Relaxed structures: Fm-3m Al(111) on Pnnm RuSb2(101)

20 cells of Al(111) on 3 of RuSb2(101), with [1-21] along [1-1-1]; the film is strained by +1.6% and −2.4% in the plane and +0.6% along its normal. The learned potential PET-MAD placed the film on the substrate, for up to three pairs of terminations. DFT then relaxed up to 6 Å on each side of the interface, with the rest of the substrate held and the rest of the film rigid, and the same atoms of each slab alone.

The interface (Al120Ru48Sb96), relaxed in r2SCAN+rVV10:
264
Lattice="6.6964 6.7652 0 -13.3928 6.7652 0 0 0 48" pbc="T T F"
Sb -4.319 2.922 6.805
Sb 2.377 2.922 6.805
Sb -12.414 6.298 6.813
Sb -5.718 6.298 6.813
Sb 0.979 6.298 6.813
Sb -4.319 9.687 6.805
Ru -6.616 3.941 7.363
Ru 0.081 3.942 7.363
Ru -10.12 7.328 7.367
Ru -3.424 7.328 7.367
Ru 3.272 7.328 7.367
Ru -6.616 10.707 7.363
Sb -0.964 1.546 7.582
Sb -9.07 4.936 7.576
Sb -2.373 4.936 7.576
Sb 4.323 4.936 7.576
Sb -7.66 8.311 7.582
Sb -0.964 8.311 7.582
Sb -5.737 4.754 9.602
Sb 0.96 4.754 9.602
Sb -10.999 8.145 9.604
Sb -4.303 8.145 9.604
Sb 2.394 8.145 9.604
Sb -5.737 11.519 9.602
Ru -0.012 2.309 10.098
Ru -10.031 5.695 10.097
Ru -3.335 5.695 10.097
Ru 3.362 5.695 10.097
Ru -6.709 9.074 10.098
Ru -0.013 9.074 10.098
Sb -2.395 3.307 10.556
Sb -7.643 6.682 10.556
Sb -0.946 6.682 10.556
Sb 5.75 6.682 10.556
Sb -9.091 10.072 10.556
Sb -2.395 10.072 10.556
Sb -5.748 3.236 12.373
Sb 0.948 3.236 12.373
Sb -10.993 6.618 12.373
Sb -4.296 6.618 12.373
Sb 2.4 6.618 12.373
Sb -5.748 10.001 12.373
Ru 0 0.809 12.886
Ru -3.348 4.191 12.886
Ru 3.348 4.191 12.886
Ru -6.696 7.574 12.886
Ru 0 7.574 12.886
Ru -3.348 10.957 12.886
Sb -2.4 1.765 13.4
Sb -7.644 5.147 13.4
Sb -0.948 5.147 13.4
Sb -9.097 8.53 13.4
Sb -2.4 8.53 13.4
Sb -7.644 11.912 13.4
Sb 0.948 1.721 15.193
Sb -4.296 5.103 15.193
Sb 2.4 5.103 15.193
Sb -5.748 8.486 15.193
Sb 0.948 8.486 15.193
Sb -4.296 11.869 15.193
Ru -3.348 2.677 15.706
Ru -6.696 6.059 15.706
Ru 0 6.059 15.706
Ru -10.045 9.442 15.706
Ru -3.348 9.442 15.706
Ru -6.696 12.824 15.706
Sb -0.948 3.632 16.22
Sb -9.097 7.015 16.22
Sb -2.4 7.015 16.22
Sb 4.296 7.015 16.22
Sb -7.644 10.398 16.22
Sb -0.948 10.398 16.22
Sb -4.296 3.589 18.013
Sb 2.4 3.589 18.013
Sb -12.445 6.971 18.013
Sb -5.748 6.971 18.013
Sb 0.948 6.971 18.013
Sb -4.296 10.354 18.013
Ru -6.696 4.544 18.527
Ru 0 4.544 18.527
Ru -10.045 7.927 18.527
Ru -3.348 7.927 18.527
Ru 3.348 7.927 18.527
Ru -6.696 11.31 18.527
Sb -0.948 2.118 19.04
Sb -9.097 5.5 19.04
Sb -2.4 5.5 19.04
Sb 4.296 5.5 19.04
Sb -7.644 8.883 19.04
Sb -0.948 8.883 19.04
Sb -5.748 5.456 20.833
Sb 0.948 5.456 20.833
Sb -10.993 8.839 20.833
Sb -4.296 8.839 20.833
Sb 2.4 8.839 20.833
Sb -5.748 12.222 20.833
Ru 0 3.03 21.347
Ru -10.045 6.412 21.347
Ru -3.348 6.412 21.347
Ru 3.348 6.412 21.347
Ru -6.696 9.795 21.347
Ru 0 9.795 21.347
Sb -0.948 0.603 21.86
Sb -2.4 3.985 21.86
Sb -7.644 7.368 21.86
Sb -0.948 7.368 21.86
Sb -9.097 10.751 21.86
Sb -2.4 10.751 21.86
Sb -5.724 3.865 23.645
Sb 0.982 3.869 23.671
Sb -11.02 7.249 23.662
Sb -4.339 7.247 23.651
Sb 2.396 7.266 23.674
Sb -5.745 10.639 23.661
Ru 0.018 1.516 24.12
Ru -3.365 4.901 24.101
Ru 3.338 4.902 24.121
Ru -6.689 8.269 24.129
Ru 0.015 8.284 24.113
Ru -3.369 11.652 24.11
Sb -0.892 5.837 24.733
Sb -9.147 9.219 24.744
Sb -2.443 9.2 24.729
Sb -2.428 2.461 24.769
Sb -7.625 5.825 24.755
Sb 5.784 5.847 24.771
Sb -4.441 4.767 26.53
Sb 1.033 1.428 26.605
Sb 2.404 4.846 26.647
Sb -5.76 8.041 26.645
Sb 1.035 8.197 26.601
Sb -4.339 11.454 26.575
Sb -9.179 6.75 27.287
Sb -2.49 6.716 27.261
Sb -1.031 10.077 27.302
Sb -7.567 10.174 27.254
Sb -0.866 3.461 27.376
Sb 4.336 6.856 27.416
Ru -3.362 2.566 27.533
Ru -0.005 5.935 27.54
Ru -9.993 9.223 27.531
Ru -6.59 12.591 27.53
Ru -6.76 5.715 27.594
Ru -3.463 9.111 27.633
Al -3.904 4.596 29.335
Al -0.504 7.952 29.346
Al -4.672 12.174 29.407
Al -5.304 9.401 29.499
Al 0.01 0.58 29.584
Al 3.339 3.966 29.594
Al 1.406 5.931 29.636
Al -10.706 8.056 29.648
Al 2.062 8.702 29.628
Al -8.075 8.758 29.614
Al -2.013 2.558 29.745
Al -6.584 4.028 29.719
Al -1.273 5.355 29.688
Al -5.918 6.732 29.693
Al -7.299 11.478 29.739
Al 0.7 3.236 29.776
Al -8.539 5.965 29.782
Al -3.331 7.466 29.761
Al -2.65 10.134 29.772
Al 3.997 6.614 30.033
Al -5.067 3.543 31.945
Al -11.777 6.867 31.923
Al -1.72 6.945 31.933
Al 0.912 7.58 31.936
Al -5.723 10.952 31.906
Al -0.423 2.139 32.03
Al 2.277 2.811 32.011
Al -2.438 4.228 31.952
Al 0.235 4.876 31.991
Al -7.059 5.586 32.035
Al -4.405 6.228 31.987
Al 5.67 6.207 32.046
Al -9.102 7.6 31.959
Al -6.418 8.277 31.964
Al -3.751 8.972 32.026
Al -1.057 9.617 31.976
Al -8.453 10.28 31.96
Al -3.091 11.661 32.019
Al 2.89 5.501 32.106
Al 3.562 8.302 32.056
Al -1.54 1.03 34.326
Al 1.139 1.707 34.326
Al -3.549 3.06 34.326
Al -0.87 3.736 34.326
Al -8.236 4.413 34.326
Al 1.808 4.413 34.326
Al -5.558 5.089 34.326
Al 4.487 5.089 34.326
Al -2.879 5.766 34.326
Al -10.245 6.442 34.326
Al -0.201 6.442 34.326
Al -7.567 7.119 34.326
Al 2.478 7.119 34.326
Al -4.888 7.795 34.326
Al -2.21 8.472 34.326
Al -9.576 9.148 34.326
Al 0.469 9.148 34.326
Al -6.897 9.825 34.326
Al -4.218 10.501 34.326
Al -6.227 12.531 34.326
Al 0.023 0.579 36.636
Al -1.986 2.609 36.636
Al 0.692 3.285 36.636
Al -6.674 3.962 36.636
Al 3.371 3.962 36.636
Al -3.995 4.638 36.636
Al -1.317 5.315 36.636
Al -8.683 5.991 36.636
Al 1.362 5.991 36.636
Al -6.004 6.668 36.636
Al 4.041 6.668 36.636
Al -3.326 7.344 36.636
Al -10.692 8.021 36.636
Al -0.647 8.021 36.636
Al -8.013 8.697 36.636
Al 2.032 8.697 36.636
Al -5.335 9.374 36.636
Al -2.656 10.05 36.636
Al -7.343 11.403 36.636
Al -4.665 12.08 36.636
Al -0.439 2.137 38.939
Al 2.24 2.814 38.939
Al -5.126 3.49 38.939
Al -2.448 4.167 38.939
Al 0.231 4.843 38.939
Al -7.135 5.52 38.939
Al 2.91 5.52 38.939
Al -4.456 6.196 38.939
Al 5.588 6.196 38.939
Al -11.822 6.873 38.939
Al -1.778 6.873 38.939
Al -9.144 7.549 38.939
Al 0.901 7.549 38.939
Al -6.465 8.226 38.939
Al 3.579 8.226 38.939
Al -3.787 8.902 38.939
Al -1.108 9.579 38.939
Al -8.474 10.255 38.939
Al -5.796 10.932 38.939
Al -3.117 11.608 38.939
Al -1.557 0.991 41.265
Al 1.121 1.668 41.265
Al -3.566 3.021 41.265
Al -0.888 3.697 41.265
Al -8.254 4.374 41.265
Al 1.791 4.374 41.265
Al -5.575 5.05 41.265
Al 4.469 5.05 41.265
Al -2.897 5.727 41.265
Al -10.263 6.403 41.265
Al -0.218 6.403 41.265
Al -7.584 7.08 41.265
Al 2.46 7.08 41.265
Al -4.906 7.756 41.265
Al -2.227 8.433 41.265
Al -9.593 9.109 41.265
Al 0.452 9.109 41.265
Al -6.915 9.786 41.265
Al -4.236 10.462 41.265
Al -6.245 12.492 41.265

The strained slab of Fm-3m Al(111) alone (Al120), relaxed in r2SCAN+rVV10:
120
Lattice="6.6964 6.7652 0 -13.3928 6.7652 0 0 0 25.6" pbc="T T F"
Al 0.057 0.633 7.016
Al -1.952 2.662 7.016
Al 0.727 3.339 7.016
Al -6.639 4.015 7.016
Al 3.405 4.015 7.016
Al -3.961 4.692 7.016
Al -1.282 5.369 7.016
Al -8.648 6.045 7.016
Al 1.397 6.045 7.016
Al -5.97 6.721 7.016
Al 4.075 6.722 7.016
Al -3.291 7.398 7.016
Al -10.657 8.075 7.016
Al -0.612 8.075 7.016
Al -7.979 8.751 7.016
Al 2.066 8.751 7.016
Al -5.3 9.428 7.016
Al -2.621 10.104 7.016
Al -7.309 11.457 7.016
Al -4.63 12.134 7.016
Al -0.392 2.194 9.342
Al 2.286 2.87 9.342
Al -5.08 3.547 9.342
Al -2.401 4.224 9.342
Al 0.277 4.9 9.342
Al -7.089 5.577 9.342
Al 2.956 5.577 9.342
Al -4.41 6.253 9.342
Al 5.634 6.253 9.342
Al -11.776 6.93 9.342
Al -1.732 6.93 9.342
Al -9.098 7.606 9.342
Al 0.947 7.606 9.342
Al -6.419 8.283 9.342
Al 3.626 8.283 9.342
Al -3.741 8.959 9.342
Al -1.062 9.636 9.342
Al -8.428 10.312 9.342
Al -5.749 10.989 9.342
Al -3.071 11.665 9.342
Al -1.523 1.045 11.645
Al 1.155 1.722 11.645
Al -3.532 3.075 11.645
Al -0.854 3.752 11.645
Al -8.22 4.428 11.645
Al 1.825 4.428 11.645
Al -5.541 5.105 11.645
Al 4.503 5.105 11.645
Al -2.863 5.781 11.645
Al -10.229 6.458 11.645
Al -0.184 6.458 11.645
Al -7.55 7.134 11.645
Al 2.494 7.134 11.645
Al -4.872 7.811 11.645
Al -2.193 8.487 11.645
Al -9.559 9.164 11.645
Al 0.485 9.164 11.645
Al -6.881 9.84 11.645
Al -4.202 10.517 11.645
Al -6.211 12.546 11.645
Al 0.039 0.594 13.955
Al -1.97 2.624 13.955
Al 0.709 3.3 13.955
Al -6.657 3.977 13.955
Al 3.387 3.977 13.955
Al -3.979 4.654 13.955
Al -1.3 5.33 13.955
Al -8.666 6.007 13.955
Al 1.378 6.007 13.955
Al -5.988 6.683 13.955
Al 4.057 6.683 13.955
Al -3.309 7.36 13.955
Al -10.675 8.036 13.955
Al -0.631 8.036 13.955
Al -7.997 8.713 13.955
Al 2.048 8.713 13.955
Al -5.318 9.389 13.955
Al -2.64 10.066 13.955
Al -7.327 11.419 13.955
Al -4.649 12.095 13.955
Al -0.422 2.152 16.258
Al 2.256 2.829 16.258
Al -5.11 3.506 16.258
Al -2.431 4.182 16.258
Al 0.248 4.859 16.258
Al -7.119 5.535 16.258
Al 2.926 5.535 16.258
Al -4.44 6.212 16.258
Al 5.605 6.212 16.258
Al -11.806 6.888 16.258
Al -1.761 6.888 16.258
Al -9.127 7.565 16.258
Al 0.917 7.565 16.258
Al -6.449 8.241 16.258
Al 3.596 8.241 16.258
Al -3.77 8.918 16.258
Al -1.092 9.594 16.258
Al -8.458 10.271 16.258
Al -5.779 10.947 16.258
Al -3.101 11.624 16.258
Al -1.541 1.006 18.584
Al 1.137 1.683 18.584
Al -3.55 3.036 18.584
Al -0.871 3.712 18.584
Al -8.238 4.389 18.584
Al 1.807 4.389 18.584
Al -5.559 5.065 18.584
Al 4.486 5.065 18.584
Al -2.88 5.742 18.584
Al -10.246 6.418 18.584
Al -0.202 6.418 18.584
Al -7.568 7.095 18.584
Al 2.477 7.095 18.584
Al -4.889 7.771 18.584
Al -2.211 8.448 18.584
Al -9.577 9.125 18.584
Al 0.468 9.125 18.584
Al -6.898 9.801 18.584
Al -4.22 10.478 18.584
Al -6.229 12.507 18.584
